Relaxed structures: R-3m PdCoO2(0001) on Fd-3m Bi2Ru2O7(111)

7 cells of PdCoO2(0001) on 1 of Bi2Ru2O7(111), with [1-540] along [10-1]; the film is strained by −2.6% and −2.6% in the plane and +1.3% along its normal. The learned potential PET-MAD placed the film on the substrate, for up to three pairs of terminations. DFT then relaxed up to 6 Å on each side of the interface, with the rest of the substrate held and the rest of the film rigid, and the same atoms of each slab alone.

The interface (8 Bi, 14 Co, 56 O, 14 Pd and 8 Ru atoms), relaxed in r2SCAN+rVV10:
100
Lattice="7.2593 0 0 -3.6296 6.2867 0 0 0 35.84" pbc="T T F"
O 2.199 1.258 6.847
O 5.033 1.269 6.774
O 0.179 4.093 6.908
O 3.65 3.831 6.999
Bi 0.355 2.033 7.634
Ru 3.763 1.996 7.752
Bi -1.75 4.957 7.878
Bi 1.903 5.022 7.868
O -3.47 6.219 8.58
O 2.077 2.939 8.848
O 3.639 0.505 8.949
O 5.077 2.94 8.904
O -1.434 5.004 10.289
O 1.457 5.019 10.322
O -0.003 2.451 10.412
Bi 0.03 0.156 10.743
Ru 3.637 0 10.787
Ru 5.424 3.129 10.823
Ru 1.812 3.15 10.834
O 2.121 1.221 11.289
O 5.122 1.224 11.313
O 3.622 3.689 11.253
O 0.01 5.85 12.713
O -1.491 3.283 12.788
O 1.441 3.348 12.758
O 0.032 0.035 13.077
Bi 5.399 1.084 13.59
Bi 1.79 1.117 13.82
Ru 0.004 4.182 13.816
Bi 3.67 4.216 13.813
O 3.707 2.113 14.702
O -1.528 5.059 14.741
O -0.006 2.438 14.827
O 1.473 5.057 14.805
O 3.643 4.573 16.143
O 1.556 0.905 16.217
Ru -1.806 5.279 16.701
Ru 1.842 5.261 16.686
O 5.844 0.846 16.901
Ru 0.07 2.13 16.85
Bi 3.577 2.134 16.852
O 1.544 3.409 17.113
O -1.371 3.407 17.169
O -0.023 5.908 17.151
Pd 4.221 5.035 19.037
Pd 5.79 0.564 19.052
Pd 1.063 1.358 19.117
Pd 1.615 3.927 19.121
Pd -0.333 5.894 19.147
Pd -1.078 3.261 19.157
Pd 3.685 2.293 19.321
O 5.786 0.479 21.144
O 1.135 1.374 21.216
O -0.961 3.183 21.181
O 1.643 4.074 21.166
O 4.226 4.973 21.199
O -0.44 5.879 21.178
O 3.714 2.286 21.323
Co 4.237 0.773 22.207
Co -0.438 1.675 22.172
Co 2.149 2.582 22.222
Co 4.755 3.489 22.222
Co 0.085 4.376 22.175
Co 2.678 5.274 22.169
Co -1.993 6.171 22.189
O 0.077 0.184 23.176
O 2.676 1.077 23.199
O 5.279 1.972 23.191
O 0.578 2.88 23.179
O 3.19 3.795 23.198
O -1.454 4.685 23.186
O 1.125 5.556 23.176
Pd 0.081 0.185 25.188
Pd 2.674 1.083 25.188
Pd 5.266 1.981 25.188
Pd 0.6 2.879 25.188
Pd 3.192 3.777 25.188
Pd -1.474 4.675 25.188
Pd 1.118 5.574 25.188
O 0.078 0.186 27.151
O 2.671 1.084 27.151
O 5.263 1.982 27.151
O 0.596 2.88 27.151
O 3.189 3.778 27.151
O -1.478 4.676 27.151
O 1.115 5.574 27.151
Co 5.781 0.486 28.17
Co 1.115 1.384 28.17
Co 3.707 2.282 28.17
Co -0.96 3.18 28.17
Co 1.633 4.078 28.17
Co 4.226 4.976 28.17
Co -0.441 5.874 28.17
O 4.225 0.785 29.068
O -0.442 1.683 29.068
O 2.151 2.582 29.068
O 4.744 3.48 29.068
O 0.077 4.378 29.068
O 2.669 5.276 29.068
O -1.997 6.174 29.068

The strained slab of R-3m PdCoO2(0001) alone (14 Co, 28 O and 14 Pd atoms), relaxed in r2SCAN+rVV10:
56
Lattice="7.2593 0 0 -3.6296 6.2867 0 0 0 23.04" pbc="T T F"
Pd 5.763 0.509 6.534
Pd 1.096 1.407 6.534
Pd 3.689 2.305 6.534
Pd -0.978 3.204 6.534
Pd 1.614 4.102 6.534
Pd 4.207 5 6.534
Pd -0.46 5.898 6.534
O 5.759 0.506 8.612
O 1.092 1.404 8.612
O 3.685 2.302 8.612
O -0.982 3.2 8.612
O 1.611 4.099 8.612
O 4.203 4.997 8.612
O -0.463 5.894 8.612
Co 4.203 0.805 9.6
Co -0.463 1.703 9.6
Co 2.129 2.601 9.599
Co 4.722 3.5 9.6
Co 0.055 4.398 9.6
Co 2.648 5.296 9.6
Co -2.019 6.194 9.6
O 0.055 0.207 10.595
O 2.648 1.105 10.595
O 5.24 2.003 10.595
O 0.574 2.901 10.595
O 3.166 3.799 10.595
O -1.5 4.697 10.595
O 1.092 5.595 10.595
Pd 0.053 0.206 12.6
Pd 2.646 1.104 12.6
Pd 5.239 2.002 12.6
Pd 0.572 2.9 12.6
Pd 3.164 3.798 12.6
Pd -1.502 4.696 12.6
Pd 1.09 5.595 12.6
O 0.05 0.207 14.562
O 2.643 1.105 14.562
O 5.235 2.003 14.562
O 0.569 2.901 14.562
O 3.161 3.799 14.562
O -1.505 4.697 14.562
O 1.087 5.595 14.562
Co 5.754 0.506 15.581
Co 1.087 1.405 15.581
Co 3.679 2.303 15.581
Co -0.987 3.201 15.581
Co 1.605 4.099 15.581
Co 4.198 4.997 15.581
Co -0.469 5.895 15.581
O 4.197 0.806 16.479
O -0.469 1.705 16.479
O 2.123 2.603 16.479
O 4.716 3.501 16.479
O 0.049 4.399 16.479
O 2.642 5.297 16.479
O -2.025 6.195 16.479

The interface (8 Bi, 14 Co, 56 O, 14 Pd and 8 Ru atoms), relaxed in r2SCAN+rVV10:
100
Lattice="7.2593 0 0 -3.6296 6.2867 0 0 0 35.84" pbc="T T F"
O 0.074 2.598 6.895
O -1.335 5.053 6.876
O 1.497 5.06 6.854
Bi 3.403 6.183 6.894
O 5.162 1.256 7.319
Ru -1.693 3.223 7.26
Ru 1.819 3.17 7.321
O 3.666 3.843 7.307
Ru 0.018 6.275 7.321
O 2.302 1.332 7.776
O 3.614 6.281 8.974
O -1.49 3.326 9.167
O 1.535 3.338 9.214
O 0.022 5.948 9.213
Bi 1.84 1.062 10.037
Ru 0.012 4.2 10.146
Bi 5.561 1.068 10.299
Bi 3.681 4.293 10.312
O 3.661 2.12 10.793
O -0.034 2.484 11.182
O -1.491 5.014 11.187
O 1.513 5.06 11.188
O 5.791 0.868 12.599
O 3.633 4.593 12.596
O 1.526 0.874 12.687
Ru 0.027 2.121 13.149
Ru -1.803 5.207 13.148
Ru 1.8 5.252 13.132
Bi 3.513 2.01 13.26
O -1.357 3.375 13.504
O 1.481 3.376 13.485
O -0.016 5.876 13.485
O -2.348 5.343 14.946
O 2.194 5.668 14.912
O 0.157 1.616 14.969
O 3.566 2.038 15.458
Ru 7.253 0.002 15.992
Bi 1.751 3.026 16.525
Bi 5.343 3.202 16.498
Bi 0.101 6.283 16.538
O 1.587 0.096 17.176
O 6.321 1.313 17.169
O -0.053 4.159 17.241
O 2.883 4.848 17.162
Pd 4.07 0.545 19.089
Pd 2.024 2.429 19.078
Pd 4.672 3.252 19.065
Pd 2.655 5.02 19.149
Pd -0.658 1.416 19.154
Pd -0.046 4.167 19.227
Pd -2.111 6.083 19.156
O 4.11 0.583 21.215
O -0.562 1.48 21.171
O 2.038 2.363 21.211
O 4.617 3.268 21.206
O -0.041 4.168 21.206
O 2.547 5.06 21.169
O -2.109 5.963 21.172
Co 2.555 0.873 22.189
Co 5.142 1.778 22.187
Co 0.482 2.667 22.184
Co 3.067 3.565 22.186
Co -1.603 4.464 22.183
Co 0.996 5.37 22.185
Co 3.588 6.263 22.165
O 5.671 0.274 23.171
O 0.988 1.167 23.171
O 3.588 2.073 23.182
O -1.078 2.975 23.177
O 1.51 3.866 23.177
O 4.104 4.775 23.17
O -0.556 5.66 23.178
Pd 5.661 0.276 25.174
Pd 0.994 1.174 25.174
Pd 3.587 2.072 25.174
Pd -1.08 2.97 25.174
Pd 1.512 3.868 25.174
Pd 4.105 4.766 25.174
Pd -0.562 5.665 25.174
O 5.658 0.277 27.137
O 0.991 1.175 27.137
O 3.583 2.073 27.137
O -1.083 2.971 27.137
O 1.509 3.869 27.137
O 4.102 4.767 27.137
O -0.565 5.665 27.137
Co 4.102 0.577 28.155
Co -0.565 1.475 28.155
Co 2.027 2.373 28.155
Co 4.62 3.271 28.155
Co -0.047 4.169 28.155
Co 2.546 5.067 28.155
Co -2.121 5.965 28.155
O 2.545 0.876 29.053
O 5.138 1.774 29.053
O 0.471 2.673 29.053
O 3.064 3.571 29.053
O -1.603 4.469 29.053
O 0.99 5.367 29.053
O 3.582 6.265 29.053

The interface (8 Bi, 14 Co, 56 O, 14 Pd and 8 Ru atoms), relaxed in r2SCAN+rVV10:
100
Lattice="7.2593 0 0 -3.6296 6.2867 0 0 0 35.84" pbc="T T F"
O 2.199 1.258 6.943
O 5.033 1.269 6.87
O 0.179 4.093 7.004
O 3.65 3.831 7.095
Bi 0.355 2.033 7.73
Ru 3.763 1.996 7.848
Bi -1.75 4.957 7.974
Bi 1.903 5.022 7.964
O -3.47 6.219 8.676
O 2.077 2.939 8.944
O 3.639 0.505 9.045
O 5.077 2.94 9
O -1.434 5.004 10.385
O 1.457 5.019 10.418
O -0.003 2.451 10.508
Bi 0.03 0.156 10.839
Ru 3.637 0 10.883
Ru 5.424 3.129 10.919
Ru 1.812 3.15 10.93
O 3.622 3.689 11.349
O 2.121 1.221 11.385
O 5.122 1.224 11.409
O -1.479 3.345 12.832
O 1.454 3.369 12.812
O -0.017 5.857 12.798
O 0.021 0.006 13.16
Ru 0.012 4.176 13.816
Bi 1.844 1.048 13.896
Bi 5.432 1.039 13.894
Bi 3.662 4.172 13.893
O 3.653 2.102 14.791
O -0.001 2.406 14.786
O -1.544 5.084 14.781
O 1.542 5.081 14.784
O 5.793 0.832 16.373
O 1.481 0.859 16.378
O 3.647 4.574 16.351
Ru -0.037 2.124 16.726
Ru -1.759 5.249 16.735
Ru 1.808 5.191 16.72
O -1.363 3.424 16.881
O 1.374 3.371 16.877
O 0.03 5.775 16.879
Bi 3.599 2.1 17.111
O -0.437 1.557 18.813
O 2.504 5.113 18.81
O -2.048 5.878 18.813
O 4.121 0.662 18.999
O 2.157 2.377 18.999
O 4.625 3.224 18.997
O 0.007 4.184 18.989
Co 5.712 0.316 19.866
Co 1.062 1.175 19.87
Co -1.012 2.984 19.92
Co 1.554 3.904 19.919
Co 4.131 4.772 19.869
Co -0.524 5.664 19.921
Co 3.636 2.088 20.07
O -3.625 6.28 20.843
O 2.553 0.858 20.946
O 5.242 1.766 20.945
O 0.553 2.666 20.899
O 3.111 3.64 20.946
O -1.584 4.469 20.9
O 1.048 5.417 20.899
Pd 2.58 0.881 22.915
Pd 5.208 1.781 22.914
Pd 0.533 2.683 22.895
Pd 3.115 3.607 22.914
Pd -1.561 4.479 22.895
Pd 1.042 5.394 22.895
Pd -3.625 6.281 22.874
O 2.597 0.894 24.905
O 5.189 1.792 24.905
O 0.522 2.69 24.905
O 3.115 3.588 24.905
O -1.552 4.486 24.905
O 1.041 5.384 24.905
O -3.626 6.282 24.905
Co 4.152 0.594 25.895
Co -0.515 1.492 25.895
Co 2.078 2.39 25.895
Co 4.67 3.288 25.895
Co 0.004 4.186 25.895
Co 2.596 5.084 25.895
Co -2.07 5.982 25.895
O 5.708 0.296 26.864
O 1.042 1.194 26.864
O 3.634 2.092 26.864
O -1.032 2.99 26.864
O 1.56 3.888 26.864
O 4.153 4.786 26.864
O -0.514 5.684 26.864
Pd 5.722 0.308 28.952
Pd 1.056 1.206 28.952
Pd 3.648 2.105 28.952
Pd -1.018 3.003 28.952
Pd 1.574 3.901 28.952
Pd 4.167 4.799 28.952
Pd -0.5 5.697 28.952

The strained slab of R-3m PdCoO2(0001) alone (14 Co, 28 O and 14 Pd atoms), relaxed in r2SCAN+rVV10:
56
Lattice="7.2593 0 0 -3.6296 6.2867 0 0 0 23.04" pbc="T T F"
O 4.146 0.627 6.516
O -0.521 1.525 6.516
O 2.072 2.423 6.516
O 4.665 3.321 6.516
O -0.002 4.219 6.516
O 2.59 5.117 6.516
O -2.076 6.015 6.516
Co 5.701 0.328 7.425
Co 1.035 1.226 7.425
Co 3.627 2.124 7.425
Co -1.039 3.022 7.425
Co 1.553 3.92 7.425
Co 4.146 4.818 7.425
Co -0.521 5.716 7.425
O -0.002 0.028 8.448
O 2.59 0.926 8.448
O 5.183 1.824 8.448
O 0.516 2.722 8.448
O 3.109 3.621 8.448
O -1.558 4.519 8.448
O 1.035 5.417 8.448
Pd -0.002 0.028 10.428
Pd 2.59 0.926 10.428
Pd 5.183 1.824 10.428
Pd 0.516 2.722 10.428
Pd 3.109 3.62 10.428
Pd -1.558 4.519 10.428
Pd 1.035 5.417 10.428
O -0.002 0.027 12.433
O 2.59 0.926 12.433
O 5.183 1.824 12.433
O 0.516 2.722 12.433
O 3.109 3.62 12.433
O -1.558 4.518 12.433
O 1.035 5.416 12.433
Co 4.145 0.626 13.424
Co -0.521 1.524 13.424
Co 2.071 2.422 13.424
Co 4.664 3.32 13.424
Co -0.003 4.218 13.424
Co 2.59 5.116 13.424
Co -2.077 6.014 13.424
O 5.702 0.327 14.392
O 1.035 1.226 14.392
O 3.628 2.124 14.392
O -1.039 3.022 14.392
O 1.554 3.92 14.392
O 4.146 4.818 14.392
O -0.52 5.716 14.392
Pd 5.716 0.34 16.48
Pd 1.049 1.238 16.48
Pd 3.642 2.136 16.48
Pd -1.025 3.035 16.48
Pd 1.568 3.933 16.48
Pd 4.16 4.831 16.48
Pd -0.506 5.729 16.48
